Relaxed crystal structures

TbCoO3 (Pnma), relaxed in r2SCAN+U:
{"group": "Pnma", "cell": {"a": 5.396, "b": 7.392, "c": 5.162}, "sites": [["Tb", "4c", 0.0655, 0.25, 0.4833], ["Co", "4a", 0, 0, 0], ["O", "4c", 0.4773, 0.25, 0.5923], ["O", "8d", 0.202, 0.5473, 0.698]]}

CoAlO3 (R32), no spin, relaxed in r2SCAN+U:
{"group": "R32", "cell": {"a": 4.754, "c": 13.033}, "sites": [["Co", "6c", 0, 0, 0.0969], ["Al", "6c", 0, 0, 0.3999], ["O", "9d", 0.3097, 0, 0], ["O", "9e", 0.6976, 0, 0.5]]}

Co5Al3O12 (Pc), relaxed in r2SCAN+U:
{"group": "Pc", "cell": {"a": 14.002, "b": 4.765, "c": 5.126, "beta": 95.75}, "sites": [["Al", "2a", 0.1768, 0.7482, 0.2928], ["Al", "2a", 0.4267, 0.2502, 0.7928], ["Al", "2a", 0.6767, 0.7514, 0.2925], ["Co", "2a", 0.9258, 0.2497, 0.8031], ["Co", "2a", 0.0783, 0.7516, 0.6888], ["Co", "2a", 0.3284, 0.2497, 0.187], ["Co", "2a", 0.5785, 0.7498, 0.6866], ["Co", "2a", 0.8287, 0.2493, 0.1893], ["O", "2a", 0.2022, 0.9088, 0.6435], ["O", "2a", 0.4522, 0.4081, 0.1433], ["O", "2a", 0.7019, 0.9078, 0.6432], ["O", "2a", 0.9526, 0.4013, 0.1481], ["O", "2a", 0.0509, 0.8988, 0.3422], ["O", "2a", 0.2999, 0.3967, 0.8393], ["O", "2a", 0.5498, 0.8963, 0.3387], ["O", "2a", 0.7999, 0.3987, 0.8416], ["O", "2a", 0.1287, 0.4464, 0.4978], ["O", "2a", 0.3789, 0.9458, 0.997], ["O", "2a", 0.6293, 0.4458, 0.4966], ["O", "2a", 0.8771, 0.9469, 0.9963]]}

Co5Al3O12 (Pc), relaxed in r2SCAN:
{"group": "Pc", "cell": {"a": 13.987, "b": 4.758, "c": 5.117, "beta": 95.76}, "sites": [["Al", "2a", 0.1768, 0.748, 0.2928], ["Al", "2a", 0.4267, 0.2502, 0.7928], ["Al", "2a", 0.6768, 0.7514, 0.2924], ["Co", "2a", 0.9261, 0.2497, 0.8016], ["Co", "2a", 0.0778, 0.7519, 0.6889], ["Co", "2a", 0.3283, 0.2496, 0.1868], ["Co", "2a", 0.5785, 0.7499, 0.6864], ["Co", "2a", 0.8289, 0.249, 0.1896], ["O", "2a", 0.2021, 0.9087, 0.6428], ["O", "2a", 0.4523, 0.4079, 0.1427], ["O", "2a", 0.7022, 0.9078, 0.6425], ["O", "2a", 0.9527, 0.4012, 0.1474], ["O", "2a", 0.0507, 0.8989, 0.3412], ["O", "2a", 0.3, 0.3968, 0.8385], ["O", "2a", 0.55, 0.8963, 0.3378], ["O", "2a", 0.8003, 0.399, 0.841], ["O", "2a", 0.1285, 0.4463, 0.497], ["O", "2a", 0.379, 0.9458, 0.9962], ["O", "2a", 0.6295, 0.4458, 0.4957], ["O", "2a", 0.8774, 0.9472, 0.9958]]}

Co5Al3O12 (C2/m), relaxed in r2SCAN+U:
{"group": "C2/m", "cell": {"a": 9.65, "b": 5.616, "c": 13.562, "beta": 89.65}, "sites": [["Co", "4i", 0.6633, 0, 0.3348], ["Co", "4f", 0.25, 0.25, 0.5], ["Co", "4i", 0.8334, 0, 0.163], ["Co", "8j", 0.5811, 0.252, 0.1634], ["Al", "4i", 0.0061, 0, 0.3771], ["Al", "4i", 0.6713, 0, 0.7062], ["Al", "4i", 0.3331, 0, 0.0475], ["O", "4i", -0.0024, 0, 0.2413], ["O", "4i", 0.6764, 0, 0.579], ["O", "4i", 0.3348, 0, 0.9123], ["O", "4i", 0.1619, 0, 0.0917], ["O", "4i", 0.8257, 0, 0.4178], ["O", "4i", 0.4928, 0, 0.7521], ["O", "8j", 0.9175, 0.2452, 0.0913], ["O", "8j", 0.595, 0.2454, 0.4136], ["O", "8j", 0.2558, 0.2344, 0.7539]]}

Al2O3 (C2/m), relaxed in r2SCAN+U:
{"group": "C2/m", "cell": {"a": 9.662, "b": 5.623, "c": 13.546, "beta": 89.43}, "sites": [["Al", "4i", 0.6521, 0, 0.3396], ["Al", "4f", 0.25, 0.25, 0.5], ["Al", "4i", 0.8336, 0, 0.1609], ["Al", "8j", 0.5791, 0.2555, 0.16], ["Al", "4i", 0.0028, 0, 0.3776], ["Al", "4i", 0.6754, 0, 0.7072], ["Al", "4i", 0.3329, 0, 0.0472], ["O", "4i", -0.0037, 0, 0.2418], ["O", "4i", 0.6789, 0, 0.5791], ["O", "4i", 0.3361, 0, 0.9126], ["O", "4i", 0.1638, 0, 0.0937], ["O", "4i", 0.823, 0, 0.4166], ["O", "4i", 0.4945, 0, 0.7525], ["O", "8j", 0.9154, 0.2477, 0.0938], ["O", "8j", 0.5953, 0.2491, 0.4138], ["O", "8j", 0.2605, 0.2289, 0.7544]]}

Co5Al3O12 (Pc), relaxed in r2SCAN+U:
{"group": "Pc", "cell": {"a": 27.998, "b": 4.765, "c": 5.127, "beta": 95.75}, "sites": [["Al", "2a", 0.0884, 0.7482, 0.2928], ["Al", "2a", 0.2134, 0.2502, 0.7926], ["Al", "2a", 0.3384, 0.7501, 0.2921], ["Al", "2a", 0.4634, 0.2501, 0.7916], ["Al", "2a", 0.5884, 0.7501, 0.291], ["Al", "2a", 0.7134, 0.2515, 0.7905], ["Co", "2a", 0.8381, 0.7506, 0.3011], ["Co", "2a", 0.9628, 0.2486, 0.8028], ["Co", "2a", 0.0392, 0.7514, 0.6888], ["Co", "2a", 0.1642, 0.2496, 0.1869], ["Co", "2a", 0.2892, 0.7499, 0.6864], ["Co", "2a", 0.4142, 0.2499, 0.1858], ["Co", "2a", 0.5392, 0.75, 0.6853], ["Co", "2a", 0.6643, 0.2498, 0.1847], ["Co", "2a", 0.7894, 0.7491, 0.6873], ["Co", "2a", 0.9143, 0.2505, 0.1905], ["O", "2a", 0.1011, 0.9088, 0.6435], ["O", "2a", 0.2261, 0.4079, 0.1432], ["O", "2a", 0.3511, 0.908, 0.6426], ["O", "2a", 0.4761, 0.408, 0.1421], ["O", "2a", 0.6011, 0.9082, 0.6415], ["O", "2a", 0.726, 0.408, 0.1412], ["O", "2a", 0.8512, 0.9011, 0.6466], ["O", "2a", 0.9763, 0.4017, 0.148], ["O", "2a", 0.0254, 0.899, 0.3423], ["O", "2a", 0.15, 0.3967, 0.8392], ["O", "2a", 0.275, 0.8963, 0.3385], ["O", "2a", 0.4, 0.3963, 0.838], ["O", "2a", 0.525, 0.8963, 0.3374], ["O", "2a", 0.65, 0.3963, 0.8368], ["O", "2a", 0.775, 0.8985, 0.3397], ["O", "2a", 0.9005, 0.4015, 0.8449], ["O", "2a", 0.0644, 0.4463, 0.4978], ["O", "2a", 0.1895, 0.9457, 0.9969], ["O", "2a", 0.3145, 0.4457, 0.4964], ["O", "2a", 0.4395, 0.9457, 0.9958], ["O", "2a", 0.5645, 0.4458, 0.4953], ["O", "2a", 0.6897, 0.9458, 0.9946], ["O", "2a", 0.8138, 0.4467, 0.4944], ["O", "2a", 0.9384, 0.9472, 0.9967]]}
